Relaxed surfaces of K4Zn7Sn6Sb10 (R3c)

Miller indices refer to the conventional cell with roughly a = 16.6 Å, c = 20.4 Å. A slab's termination, or an adsorbate's site, needn't be the most stable one. Unless it was free, the lattice is the bulk crystal's, which may come from another functional.

A (11-20) slab (16 K, 40 Sb, 24 Sn and 28 Zn atoms), relaxed in r2SCAN:
108
Lattice="11.8142 0 0 0.0299 16.7183 0 0 0 32.2594" pbc="T T F"
Sb 0.03 10.247 8.205
Sb 5.871 15.036 8.204
K 3.095 12.43 8.323
Sn 8.415 16.46 8.375
Sn 2.409 8.477 8.487
Zn 8.912 4.138 8.706
Sb 4.595 2.707 9.096
Zn 10.006 8.651 9.116
Zn 4.189 0.094 9.165
Sb 1.525 5.75 9.184
Sn 10.516 6.073 9.191
Sb 7.359 2.259 9.501
K 5.546 6.23 10.067
K 0.161 2.483 10.315
Zn 5.891 10.593 10.376
Sn 6.051 13.217 10.377
Sb 0.071 11.969 10.458
Zn 0.025 14.655 10.495
Sn 2.303 15.883 10.755
Sb 8.139 9.291 10.883
Sb 3.604 9.424 11.04
Sb 9.491 15.648 11.048
Zn 2.087 5.422 11.748
Sn 3.688 3.272 11.799
Sb 9.606 5.229 11.839
Sb 3.65 13.635 11.934
Zn 8.108 2.996 11.955
K 0.13 8.367 11.974
Zn 2.144 11.438 12.005
Sn 9.476 11.603 11.955
Zn 7.975 13.746 12.049
K 6.015 16.682 12.043
Sb 3.589 7.262 12.928
Sb 2.274 1.023 12.965
Sb 9.629 1.063 12.958
Sn 8.153 7.392 13.048
Sn 0.157 4.768 13.434
Sb 6.013 3.646 13.484
Zn 5.906 6.329 14.004
Zn 0.061 2.194 14.071
K 0.121 14.716 14.147
K 5.762 10.474 14.171
Sb 1.448 11.013 14.532
Sb 10.396 10.867 14.588
Sb 7.326 14.101 14.564
Sn 4.437 14.243 14.621
Zn 3.792 0.055 14.876
Zn 9.76 8.326 14.894
Sn 8.201 0.033 15.226
Sn 2.287 8.353 15.249
Sb 5.81 1.628 15.518
Sb 11.755 6.733 15.551
K 8.913 4.181 16.028
Zn 3.025 12.574 16.129
Zn 8.932 12.574 16.131
K 3.006 4.181 16.232
Sb 11.717 1.628 16.741
Sb 5.848 6.733 16.708
Sn 2.293 0.033 17.033
Sn 8.195 8.353 17.01
Zn 9.699 0.055 17.383
Zn 3.853 8.326 17.365
Sn 10.344 14.243 17.639
Sb 4.489 10.867 17.671
Sb 7.355 11.013 17.727
Sb 1.419 14.101 17.695
K 11.669 10.474 18.088
K 6.028 14.716 18.113
Zn 5.968 2.194 18.188
Zn 11.813 6.329 18.255
Sb 0.106 3.646 18.775
Sn 6.064 4.768 18.826
Sn 2.246 7.392 19.211
Sb 8.181 1.023 19.295
Sb 3.722 1.063 19.302
Sb 9.496 7.262 19.331
Zn 2.068 13.746 20.21
K 0.108 16.682 20.217
Zn 2.201 2.996 20.305
K 6.037 8.367 20.286
Zn 8.051 11.438 20.254
Sn 3.569 11.603 20.304
Sb 9.557 13.635 20.326
Sb 3.698 5.229 20.421
Sn 9.595 3.272 20.461
Zn 7.994 5.422 20.511
Sb 9.512 9.424 21.219
Sb 3.584 15.648 21.211
Sb 2.232 9.291 21.376
Sn 8.21 15.883 21.504
Sb 5.979 11.969 21.802
Zn 5.932 14.655 21.764
K 6.068 2.483 21.945
Zn 11.798 10.593 21.883
Sn 0.144 13.217 21.883
K 11.453 6.23 22.192
Sb 1.452 2.259 22.758
Zn 10.096 0.094 23.094
Sb 7.432 5.75 23.075
Sn 4.609 6.073 23.069
Zn 4.099 8.651 23.144
Sb 10.502 2.707 23.164
Zn 3.005 4.138 23.553
Sn 8.316 8.477 23.772
K 9.002 12.43 23.936
Sn 2.508 16.46 23.884
Sb 5.937 10.247 24.054
Sb 11.778 15.036 24.056

A (11-20) slab (16 K, 40 Sb, 24 Sn and 28 Zn atoms), relaxed in r2SCAN with the first 53 atoms held:
108
Lattice="11.8142 0 0 0.0299 16.7183 0 0 0 32.1457" pbc="T T F"
K 5.91 0.004 11.955
Zn 8.068 3.05 11.955
Sn 3.631 3.282 11.954
Sb 9.6 5.212 11.955
K 0.018 8.363 11.955
Zn 2.176 11.41 11.955
Sn 9.553 11.641 11.957
Sb 3.708 13.571 11.955
Zn 8.036 13.788 12.005
Sb 9.603 1.101 12.924
Sb 3.668 7.314 12.882
Sb 2.236 0.994 12.991
Sn 8.186 7.438 13.083
Sb 6.007 3.649 13.532
Sn 0.155 4.758 13.505
Zn 5.954 6.353 14.012
K 5.866 10.561 14.014
K 0.126 14.628 13.959
Zn 0.041 2.173 14.074
Sb 1.483 11.039 14.5
Sb 7.367 14.099 14.529
Sb 10.44 10.886 14.596
Sn 4.484 14.246 14.632
Zn 3.802 0.048 14.881
Zn 9.794 8.358 14.93
Sn 8.225 0.027 15.207
Sn 2.335 8.385 15.206
Sb 5.827 1.599 15.523
Sb 11.796 6.776 15.565
K 8.927 4.208 16.017
Zn 3.057 12.591 16.131
Zn 8.964 12.591 16.129
K 3.02 4.208 16.242
Sb 11.734 1.599 16.737
Sb 5.889 6.776 16.695
Sn 2.318 0.027 17.052
Sn 8.243 8.385 17.054
Zn 3.886 8.358 17.33
Zn 9.709 0.048 17.379
Sn 10.391 14.246 17.628
Sb 4.533 10.886 17.663
Sb 1.46 14.099 17.73
Sb 7.39 11.039 17.759
Zn 5.948 2.173 18.185
Zn 0.047 6.353 18.248
K 11.773 10.561 18.246
K 6.033 14.628 18.301
Sb 0.099 3.649 18.727
Sn 6.062 4.758 18.755
Sn 2.279 7.438 19.177
Sb 8.143 0.994 19.269
Sb 3.696 1.101 19.336
Sb 9.575 7.314 19.377
Sb 5.919 15.016 8.139
Sb 11.81 10.31 8.156
K 3.087 12.635 8.323
Sn 8.476 16.505 8.336
Sn 2.439 8.628 8.365
Zn 9.227 3.996 8.676
Zn 2.305 3.827 8.803
Zn 9.985 8.745 9.141
Zn 4.19 16.671 9.12
Sb 4.456 2.558 9.224
Sn 10.393 6.156 9.273
Sb 7.556 2.316 9.428
Sb 1.392 6.119 9.434
K 11.689 1.924 10.227
K 5.961 5.895 10.258
Zn 5.904 10.626 10.324
Sn 6.098 13.237 10.346
Sb 0.117 11.994 10.423
Zn 0.041 14.673 10.465
Sn 2.347 15.822 10.807
Sb 8.145 9.354 10.922
Sb 3.632 9.433 10.953
Sb 9.516 15.69 11.003
Zn 2.11 5.459 11.904
K 6.001 8.454 20.149
K 0.134 0.073 20.315
Zn 8.055 5.402 20.347
Zn 8.107 11.441 20.293
Sn 3.616 11.613 20.313
Sb 9.617 13.638 20.325
Zn 2.119 13.781 20.251
Zn 2.142 3.022 20.364
Sn 9.578 3.24 20.404
Sb 3.69 5.213 20.364
Sb 9.549 9.441 21.305
Sb 3.599 15.71 21.26
Sb 2.31 9.3 21.392
Sn 8.236 15.878 21.488
Sb 6.023 12 21.826
Zn 5.941 14.685 21.786
Zn 0.042 10.598 21.929
Sn 0.191 13.228 21.919
K 5.906 2.545 22.034
K 0.137 5.969 22.185
Sb 7.099 6.159 22.658
Sb 1.498 2.593 22.892
Zn 10.134 0.041 23.108
Sb 10.492 2.634 23.062
Sn 4.34 5.987 23.092
Zn 4.263 8.66 23.126
Sn 8.329 8.512 23.846
Sn 2.437 16.677 23.837
K 9.005 12.638 23.987
Sb 6.001 10.337 24.12
Sb 11.827 15.031 24.107

A (10-10) slab (24 K, 60 Sb, 36 Sn and 42 Zn atoms), relaxed in r2SCAN with the first 58 atoms held:
162
Lattice="16.6972 0 0 0 20.4886 0 0 0 29.3817" pbc="T T F"
Sb 4.781 4.674 11.962
Sb 11.916 14.918 11.962
Sb 10.893 6.45 12.6
Sb 5.804 16.694 12.6
K 8.349 3.42 12.951
Zn 8.349 7.153 12.951
K 4.287 8.594 12.983
Zn 12.524 8.626 12.987
Sb 8.349 9.802 12.951
K 8.349 13.664 12.951
Zn 8.349 17.397 12.951
K 12.41 18.839 12.983
Zn 4.173 18.87 12.987
Sb 8.349 20.047 12.951
Sn 5.672 0.557 13.195
Sn 11.025 10.802 13.195
Sb 11.958 2.104 13.84
Sb 4.739 12.348 13.84
Sn -0.002 8.192 14.017
Sn 0.002 18.436 14.017
Zn 14.641 1.797 14.137
Zn 2.056 12.041 14.137
K 2.003 1.765 14.238
Sb 1.035 5.519 14.201
K 14.694 12.009 14.238
Sb 15.662 15.763 14.201
Sn 5.097 4.777 14.827
Sn 11.599 4.777 14.83
Sn 5.098 15.022 14.83
Sn 11.601 15.022 14.827
Sn 9.898 0.557 15.147
Sn 6.799 10.802 15.147
Sb 14.056 8.089 15.177
Sb 2.641 18.333 15.177
Sn 15.57 3.972 15.332
Sb 7.38 6.45 15.331
Sn 1.127 14.216 15.332
Sb 9.317 16.694 15.331
Sb 5.775 2.104 15.633
Sb 10.923 12.348 15.633
Sb 1.577 9.865 15.743
Sb 15.121 20.109 15.743
Zn 2.925 5.652 16.026
Zn 13.772 15.896 16.026
Zn 13.723 5.652 16.111
Zn 2.974 15.896 16.111
Zn 8.299 2.237 16.357
Zn 8.398 12.481 16.357
Sb 9.275 4.674 16.536
Zn 6.23 8.626 16.549
K 10.407 8.594 16.453
Sb 7.422 14.918 16.536
K 6.29 18.839 16.453
Zn 10.468 18.87 16.549
Sb 3.568 8.089 16.782
Sb 13.13 18.333 16.782
Sb 14.152 9.865 17.42
Sb 2.545 20.109 17.42
Sb 14.066 2.858 7.549
Sb 2.631 13.102 7.549
Sb 0.084 6.536 8.048
Sb 16.613 16.781 8.048
K 16.487 0.04 8.184
K 0.211 10.284 8.184
K 3.919 5.273 8.513
Sn 14.103 7.31 8.476
K 12.778 15.517 8.513
Sn 2.594 17.554 8.476
Zn 16.091 4.068 8.577
Zn 0.606 14.312 8.577
Zn 12.946 4.889 8.707
Zn 3.752 15.134 8.707
Sn 8.382 4.824 8.889
Sb 3.567 8.888 8.867
Sn 8.316 15.069 8.889
Sb 13.131 19.132 8.867
Sb 7.343 2.111 9.234
Sb 9.354 12.355 9.234
K 10.503 8.84 9.729
K 6.194 19.085 9.729
Zn 5.961 8.625 9.819
Zn 10.736 18.869 9.819
Sn 13.387 1.344 9.859
Sn 3.237 1.389 9.852
Sn 3.31 11.588 9.859
Sn 13.46 11.634 9.852
Sn 1.548 7.435 10.319
Sn 15.149 17.679 10.319
Sb 10.929 4.65 10.415
Sb 5.768 14.895 10.415
Sn 9.423 0.59 10.466
Sb 0.951 3.017 10.543
Sn 7.274 10.834 10.466
Sb 15.747 13.261 10.543
Sb 14.182 9.016 10.838
Sb 2.515 19.26 10.838
Sb 6.84 6.362 10.898
Sb 9.857 16.606 10.898
Zn 5.527 2.268 11.122
Zn 11.17 12.512 11.122
Zn 11.33 2.194 11.29
Zn 5.367 12.439 11.29
Zn -0.001 9.128 11.571
Zn 0.001 19.373 11.571
Sb 15.682 1.296 11.695
Zn 2.097 5.24 11.722
Sb 1.016 11.54 11.695
Zn 14.6 15.485 11.722
K 14.662 5.265 11.912
K 2.035 15.509 11.912
K 12.37 1.974 17.719
K 0.011 6.904 17.667
K 4.328 12.219 17.719
K 16.686 17.149 17.667
Zn 16.686 0.342 17.765
Sb 16.634 3.013 17.816
Zn 0.012 10.587 17.765
Sb 0.063 13.258 17.816
Zn 4.248 1.755 17.858
Zn 12.449 11.999 17.858
Sn 2.654 3.942 18.007
Sn 14.043 14.186 18.007
Sb 13.142 5.602 18.684
Sb 3.555 15.847 18.684
Sn 8.263 1.355 18.894
Sb 7.52 8.861 18.904
Sn 8.434 11.599 18.894
Sb 9.177 19.106 18.904
Zn 10.484 5.088 19
Zn 6.213 15.332 19
K 6.449 5.139 19.424
K 10.248 15.383 19.424
Sn 3.267 8.013 19.652
Sn 13.633 8.235 19.749
Sn 13.431 18.257 19.652
Sn 3.064 18.48 19.749
Sn 9.657 7.409 20.022
Sn 7.041 17.653 20.022
Sb 5.709 1.677 20.089
Sn 15.155 4.055 20.057
Sb 1.063 9.81 20.081
Sb 10.988 11.921 20.089
Sn 1.543 14.299 20.057
Sb 15.634 20.054 20.081
Zn 5.384 9.407 20.344
Zn 11.317 9.411 20.282
Zn 5.38 19.655 20.282
Zn 11.313 19.651 20.344
Sb 9.874 3.015 20.546
Sb 2.705 5.361 20.51
Sb 6.823 13.259 20.546
Sb 13.992 15.606 20.51
Zn 14.193 1.745 20.798
Zn 2.504 11.989 20.798
K 2.143 1.603 20.892
Zn 0.164 5.909 20.889
K 14.554 11.847 20.892
Zn 16.533 16.153 20.889
Sb 11.793 1.3 21.645
Sb 15.9 8.27 21.558
Sb 4.904 11.544 21.645
Sb 0.798 18.515 21.558

A (10-10) slab (24 K, 60 Sb, 36 Sn and 42 Zn atoms), relaxed in r2SCAN with the first 58 atoms held:
162
Lattice="16.6972 0 0 0 20.4886 0 0 0 29.3817" pbc="T T F"
Sb 4.781 4.674 11.962
Sb 11.916 14.918 11.962
Sb 10.893 6.45 12.6
Sb 5.804 16.694 12.6
K 8.349 3.42 12.951
Zn 8.349 7.153 12.951
K 4.287 8.594 12.983
Zn 12.524 8.626 12.987
Sb 8.349 9.802 12.951
K 8.349 13.664 12.951
Zn 8.349 17.397 12.951
K 12.41 18.839 12.983
Zn 4.173 18.87 12.987
Sb 8.349 20.047 12.951
Sn 5.672 0.557 13.195
Sn 11.025 10.802 13.195
Sb 11.958 2.104 13.84
Sb 4.739 12.348 13.84
Sn -0.002 8.192 14.017
Sn 0.002 18.436 14.017
Zn 14.641 1.797 14.137
Zn 2.056 12.041 14.137
K 2.003 1.765 14.238
Sb 1.035 5.519 14.201
K 14.694 12.009 14.238
Sb 15.662 15.763 14.201
Sn 5.097 4.777 14.827
Sn 11.599 4.777 14.83
Sn 5.098 15.022 14.83
Sn 11.601 15.022 14.827
Sn 9.898 0.557 15.147
Sn 6.799 10.802 15.147
Sb 14.056 8.089 15.177
Sb 2.641 18.333 15.177
Sn 15.57 3.972 15.332
Sb 7.38 6.45 15.331
Sn 1.127 14.216 15.332
Sb 9.317 16.694 15.331
Sb 5.775 2.104 15.633
Sb 10.923 12.348 15.633
Sb 1.577 9.865 15.743
Sb 15.121 20.109 15.743
Zn 2.925 5.652 16.026
Zn 13.772 15.896 16.026
Zn 13.723 5.652 16.111
Zn 2.974 15.896 16.111
Zn 8.299 2.237 16.357
Zn 8.398 12.481 16.357
Sb 9.275 4.674 16.536
Zn 6.23 8.626 16.549
K 10.407 8.594 16.453
Sb 7.422 14.918 16.536
K 6.29 18.839 16.453
Zn 10.468 18.87 16.549
Sb 3.568 8.089 16.782
Sb 13.13 18.333 16.782
Sb 14.152 9.865 17.42
Sb 2.545 20.109 17.42
Sb 14.071 2.87 7.575
Sb 2.627 13.115 7.575
Sb 0.123 6.548 7.986
Sb 16.575 16.792 7.986
K 16.469 0.018 8.174
K 0.228 10.262 8.174
Sn 14.115 7.34 8.392
Sn 2.582 17.584 8.392
Zn 16.108 4.106 8.549
K 3.938 5.298 8.508
Zn 0.589 14.351 8.549
K 12.759 15.542 8.508
Zn 12.984 4.936 8.731
Zn 3.713 15.18 8.731
Sn 8.386 4.816 8.889
Sb 3.574 8.89 8.873
Sn 8.311 15.06 8.889
Sb 13.123 19.134 8.873
Sb 7.353 2.091 9.214
Sb 9.344 12.336 9.214
K 10.493 8.794 9.702
K 6.204 19.038 9.702
Zn 5.965 8.619 9.824
Zn 10.733 18.863 9.824
Sn 13.387 1.343 9.868
Sn 3.31 11.588 9.868
Sn 3.246 1.377 10.083
Sn 13.451 11.621 10.083
Sn 1.55 7.41 10.297
Sn 15.148 17.655 10.297
Sb 10.937 4.657 10.405
Sb 5.76 14.902 10.405
Sn 9.428 0.586 10.471
Sn 7.269 10.831 10.471
Sb 0.936 3.012 10.55
Sb 15.761 13.256 10.55
Sb 14.198 8.956 10.833
Sb 2.499 19.201 10.833
Sb 6.846 6.357 10.898
Sb 9.851 16.601 10.898
Zn 5.582 2.288 11.129
Zn 11.116 12.532 11.129
Zn 11.327 2.202 11.29
Zn 5.37 12.446 11.29
Zn 0.012 9.103 11.562
Zn 16.685 19.347 11.562
Sb 15.676 1.277 11.694
Zn 2.1 5.238 11.725
Sb 1.021 11.521 11.694
Zn 14.597 15.482 11.725
K 14.665 5.263 11.894
K 2.032 15.508 11.894
K 12.38 1.981 17.711
K 0.012 6.903 17.667
K 4.317 12.226 17.711
K 16.685 17.148 17.667
Zn 16.686 0.339 17.766
Sb 16.631 3.011 17.815
Zn 0.011 10.584 17.766
Sb 0.066 13.255 17.815
Zn 4.242 1.759 17.857
Zn 12.455 12.003 17.857
Sn 2.648 3.947 18.006
Sn 14.05 14.191 18.006
Sb 13.142 5.603 18.684
Sb 3.555 15.848 18.684
Sn 8.263 1.356 18.893
Sb 7.52 8.862 18.905
Sn 8.434 11.6 18.893
Sb 9.177 19.107 18.905
Zn 10.483 5.097 18.997
Zn 6.215 15.341 18.997
K 6.443 5.145 19.439
K 10.254 15.39 19.439
Sn 3.264 8.014 19.653
Sn 13.63 8.236 19.748
Sn 13.433 18.259 19.653
Sn 3.067 18.48 19.748
Sn 9.65 7.409 20.039
Sn 7.047 17.653 20.039
Sb 5.708 1.68 20.086
Sn 15.153 4.057 20.056
Sb 1.061 9.812 20.084
Sb 10.989 11.924 20.086
Sn 1.544 14.301 20.056
Sb 15.636 20.056 20.084
Zn 5.386 9.407 20.341
Zn 11.313 9.411 20.281
Zn 5.384 19.656 20.281
Zn 11.312 19.651 20.341
Sb 9.88 3.016 20.538
Sb 2.698 5.364 20.511
Sb 6.817 13.261 20.538
Sb 13.999 15.608 20.511
Zn 14.197 1.746 20.799
Zn 2.5 11.991 20.799
K 2.144 1.606 20.892
Zn 0.159 5.912 20.893
K 14.553 11.85 20.892
Zn 16.539 16.156 20.893
Sb 11.794 1.302 21.642
Sb 15.894 8.274 21.56
Sb 4.903 11.546 21.642
Sb 0.803 18.518 21.56

A (02-21) slab (16 K, 40 Sb, 24 Sn and 28 Zn atoms), relaxed in r2SCAN with the first 48 atoms held:
108
Lattice="16.6972 0 0 -8.3486 14.4846 0 0 0 29.9756" pbc="T T F"
Zn -2.974 7.997 12.558
Zn 2.925 7.969 12.638
Zn 0 13.186 12.628
Sn -1.127 6.154 12.734
Sb 3.568 10.518 12.736
Sb -2.545 12.406 12.725
K 2.003 3.708 13.031
Zn 4.173 0.102 13.084
K 12.41 0.071 13.077
Zn -2.056 3.705 13.136
Zn 6.23 10.948 13.134
K 10.407 10.886 13.215
Sb 8.349 1.199 13.51
Sb 11.958 3.896 13.519
Sn 5.097 6.745 13.478
Sn 11.599 6.746 13.475
Sn 5.672 2.223 13.612
Sb 7.38 8.49 13.559
Sb -2.641 9.984 14.25
Sb 1.035 7.236 14.314
Sb 1.577 11.848 14.307
Zn 0.049 0.035 14.598
K 8.349 4.841 14.795
Sb -0.927 2.392 15.241
Sn 6.799 12.533 15.18
Sb -5.775 14.153 15.237
Sn -0.002 9.696 15.378
Zn 5.423 3.145 16.047
Zn 11.323 3.173 15.967
Zn 8.349 8.362 16.037
Sn 9.476 1.33 16.143
Sb 4.781 5.694 16.145
Sb 10.893 7.582 16.134
K -2.003 13.369 16.44
Zn 2.119 6.124 16.543
K 4.287 9.731 16.487
Zn -4.173 9.763 16.493
Zn 2.056 13.366 16.545
K -2.058 6.062 16.624
Sn 3.252 1.921 16.887
Sn 13.447 1.922 16.884
Sb 8.349 10.86 16.919
Sb 4.739 13.556 16.928
Sb 0.968 3.666 16.968
Sn -5.672 11.883 17.021
Sb 7.313 2.412 17.723
Sb 10.99 5.16 17.659
Sb 6.772 7.023 17.716
Sn -1.83 7.545 8.083
Zn -0.08 9.586 8.117
K 0.028 0.039 8.215
Sb 2.591 9.209 8.277
Sb -0.867 12.179 8.307
Sn 9.093 10.989 8.807
Sb 13.273 0.959 9.03
Sb 2.578 2.573 9.117
Zn -5.585 12.471 9.555
Zn 0.258 3.573 9.764
K 6.107 8.809 9.802
Zn 5.252 12.963 9.758
K 12.993 4.94 9.946
K 6.131 0.897 10.006
Sb -0.114 6.142 10.011
Zn 10.495 9.171 10.049
Sn 3.177 11.396 9.979
Sn -3.127 11.581 9.972
Zn 10.888 0.962 10.095
Zn 3.731 4.736 10.06
Sb -3.564 8.744 10.111
Sn 2.593 7.108 10.185
Sb 0.996 13.233 10.172
Sb 2.609 0.316 10.88
Sb 15.08 2.113 10.949
Sb 7.389 12.053 10.947
Zn 8.362 4.876 11.416
K -0.014 9.674 11.459
Sn 9.961 2.814 11.724
Sb 5.78 4.477 11.805
Sb 9.294 7.329 11.778
Sn 0.008 0.023 12.012
Zn -0.063 9.623 17.995
K -0.005 0.111 18.091
Sb -2.556 9.278 18.609
Sb 0.927 11.965 18.563
Sn 1.405 7.592 18.652
Sn 8.36 4.872 19.082
Zn 6.188 0.791 19.443
Sb 14.156 2.803 19.517
Zn -0.009 3.686 19.493
Zn 12.912 5.2 19.511
Zn 5.972 8.802 19.524
Zn -5.582 12.814 19.537
Zn 5.441 13.053 19.485
Sb 3.527 0.875 19.567
K 10.635 0.872 19.611
K 10.609 8.797 19.628
Sn 7.224 11.098 19.585
K 3.781 5.007 19.738
Sn -3.228 11.645 20.023
Sn 3.322 11.474 20.11
Sb 3.491 8.732 20.274
Sb -0.913 13.177 20.386
Sb 0.137 6.091 20.708
Sn -2.515 7.159 20.676
Sb 13.933 0.556 21.227
Sb 1.664 2.329 21.164
Sb 9.341 11.987 21.262
Sn 0.002 0.123 21.768

A (0001) slab (16 K, 40 Sb, 24 Sn and 28 Zn atoms), relaxed in r2SCAN with the first 48 atoms held:
108
Lattice="16.6972 0 0 -8.3486 14.4602 0 0 0 29.9846" pbc="T T F"
Sn 7.221 2.38 12.194
Sn 11.025 5.064 12.194
Sn 6.799 7.016 12.194
Sb 0.927 3.584 12.896
Sb -5.708 11.866 12.896
Sb 4.781 13.47 12.896
Sn 3.25 1.879 12.999
Sn 13.445 1.876 12.999
Sn 8.35 10.706 12.999
Zn 2.056 6.006 13.433
K -2.003 6.107 13.401
Zn -4.175 9.676 13.433
K 4.062 9.672 13.401
K -2.058 13.142 13.401
Zn 2.119 13.238 13.433
Sb 9.384 1.25 13.741
Sb 4.739 5.708 13.741
Sb 10.923 7.502 13.741
Zn 11.274 3.074 13.874
Zn 5.374 3.16 13.874
Zn 8.398 8.226 13.874
Sb 0 9.64 14.61
Sb -0.968 2.379 14.672
Sb 6.772 12.432 14.672
Sb -5.804 14.109 14.672
K 8.349 4.82 15.056
Zn 0 0 15.375
Sn 1.127 7.2 15.609
Sn -2.676 9.884 15.609
Sn 1.549 11.836 15.609
Sb 5.708 2.225 16.31
Sb 11.916 3.83 16.31
Sb 7.422 8.404 16.31
Sn 8.347 1.066 16.414
Sn 5.098 6.699 16.414
Sn 11.601 6.696 16.414
Zn 4.175 0.036 16.848
K 12.636 0.032 16.816
K 2.058 3.502 16.816
Zn 14.578 3.598 16.848
Zn 6.292 10.826 16.848
K 10.352 10.927 16.816
Sb -1.035 6.07 17.155
Sb 3.609 10.529 17.155
Sb -2.574 12.322 17.155
Zn -2.925 7.894 17.289
Zn 2.974 7.98 17.289
Zn -0.049 13.046 17.289
Sb 0 0 8.388
Sn 13.896 0.385 8.571
Sn 1.734 2.233 8.571
Sn 9.415 11.842 8.571
Sb -2.606 7.224 9.326
Sb 3.395 8.591 9.326
Sb -0.789 13.105 9.326
Sn -0.194 5.866 9.75
Sn 3.366 11.359 9.75
Sn -3.171 11.696 9.75
K 10.469 1.031 10.19
K 4.007 4.878 10.19
K 10.57 8.551 10.19
Sb 3.627 0.873 10.346
Sb 14.128 2.705 10.346
Sb 7.291 10.883 10.346
Zn 6.296 0.674 10.406
Zn 0.028 3.253 10.393
Zn 12.965 5.116 10.406
Zn 5.784 8.67 10.406
Zn -5.545 12.809 10.393
Zn 5.517 12.858 10.393
Sb 8.349 4.82 10.972
Sb 1.49 7.576 11.284
Sb -2.532 9.382 11.284
Sb 1.043 11.962 11.284
K 0 0 11.865
Zn 0 9.64 11.951
Sb 0 0 17.997
Sb 9.956 2.778 18.136
Sb 5.777 4.449 18.136
Sb 9.313 7.233 18.136
K 0 9.64 18.346
Zn 8.349 4.82 18.527
Sn 2.647 0.342 19.011
Sn 15.078 2.121 19.011
Sn 7.321 11.997 19.011
Sb 2.583 7.085 19.724
Sb -3.504 8.681 19.724
Sb 0.921 13.154 19.724
K 6.138 0.811 19.841
K 12.926 4.91 19.841
K 5.982 8.739 19.841
Zn 10.834 0.861 19.851
Zn 3.677 4.647 19.851
Sn -0.069 5.992 19.911
Zn 10.535 8.952 19.851
Sn 3.193 11.405 19.911
Sn -3.125 11.524 19.911
Zn 0.257 3.408 20.294
Zn -5.526 12.533 20.294
Zn 5.269 12.979 20.294
Sb 13.192 1.018 20.873
Sb 2.634 2.526 20.873
Sb 9.22 10.916 20.873
Sb -1.702 7.598 21.638
Sb 2.619 9.187 21.638
Sb -0.917 12.135 21.638
K 0 0 21.655
Zn 0 9.64 21.722

A (0001) slab (16 K, 40 Sb, 24 Sn and 28 Zn atoms), relaxed in r2SCAN with the first 48 atoms held:
108
Lattice="16.6972 0 0 -8.3486 14.4602 0 0 0 29.9846" pbc="T T F"
Sn 7.221 2.38 12.194
Sn 11.025 5.064 12.194
Sn 6.799 7.016 12.194
Sb 0.927 3.584 12.896
Sb -5.708 11.866 12.896
Sb 4.781 13.47 12.896
Sn 3.25 1.879 12.999
Sn 13.445 1.876 12.999
Sn 8.35 10.706 12.999
Zn 2.056 6.006 13.433
K -2.003 6.107 13.401
Zn -4.175 9.676 13.433
K 4.062 9.672 13.401
K -2.058 13.142 13.401
Zn 2.119 13.238 13.433
Sb 9.384 1.25 13.741
Sb 4.739 5.708 13.741
Sb 10.923 7.502 13.741
Zn 11.274 3.074 13.874
Zn 5.374 3.16 13.874
Zn 8.398 8.226 13.874
Sb 0 9.64 14.61
Sb -0.968 2.379 14.672
Sb 6.772 12.432 14.672
Sb -5.804 14.109 14.672
K 8.349 4.82 15.056
Zn 0 0 15.375
Sn 1.127 7.2 15.609
Sn -2.676 9.884 15.609
Sn 1.549 11.836 15.609
Sb 5.708 2.225 16.31
Sb 11.916 3.83 16.31
Sb 7.422 8.404 16.31
Sn 8.347 1.066 16.414
Sn 5.098 6.699 16.414
Sn 11.601 6.696 16.414
Zn 4.175 0.036 16.848
K 12.636 0.032 16.816
K 2.058 3.502 16.816
Zn 14.578 3.598 16.848
Zn 6.292 10.826 16.848
K 10.352 10.927 16.816
Sb -1.035 6.07 17.155
Sb 3.609 10.529 17.155
Sb -2.574 12.322 17.155
Zn -2.925 7.894 17.289
Zn 2.974 7.98 17.289
Zn -0.049 13.046 17.289
Sb 0 0 8.275
Sn 13.854 0.29 8.522
Sn 1.672 2.317 8.522
Sn 9.519 11.853 8.522
Sn 0.238 6.034 9.242
Sn -3.242 11.237 9.242
Sn 3.004 11.65 9.242
Sb -2.407 7.035 9.571
Sb 3.46 8.858 9.571
Sb -1.053 13.027 9.571
K 10.35 0.948 10.107
K 3.995 5.022 10.107
K 10.701 8.49 10.107
Sb 3.556 0.941 10.314
Sb 14.104 2.609 10.314
Sb 7.386 10.91 10.314
Zn -0.04 3.38 10.374
Zn 5.441 12.736 10.374
Zn -5.402 12.805 10.374
Zn 6.17 0.721 10.475
Zn 12.987 4.983 10.475
Zn 5.888 8.756 10.475
Sb 8.349 4.82 10.987
Sb 1.536 7.617 11.297
Sb -2.52 9.322 11.297
Sb 0.984 11.982 11.297
K 0 0 11.813
Zn 0 9.64 11.961
Sb 0 0 18
Sb 9.955 2.777 18.136
Sb 5.776 4.451 18.136
Sb 9.315 7.232 18.136
K 0 9.64 18.341
Zn 8.349 4.82 18.521
Sn 2.646 0.342 19.009
Sn 15.079 2.12 19.009
Sn 7.322 11.998 19.009
Sb 2.58 7.086 19.724
Sb -3.502 8.683 19.724
Sb 0.922 13.151 19.724
K 6.136 0.807 19.832
K 12.931 4.91 19.832
K 5.979 8.743 19.832
Zn 10.83 0.862 19.853
Zn 3.68 4.65 19.853
Sn -0.073 5.997 19.914
Zn 10.536 8.948 19.853
Sn 3.192 11.399 19.914
Sn -3.119 11.525 19.914
Zn 0.257 3.413 20.291
Zn -5.521 12.531 20.291
Zn 5.264 12.976 20.291
Sb 13.191 1.015 20.87
Sb 2.632 2.529 20.87
Sb 9.223 10.916 20.87
Sb -1.706 7.599 21.642
Sb 2.62 9.183 21.642
Sb -0.914 12.138 21.642
K 0 0 21.654
Zn 0 9.64 21.726
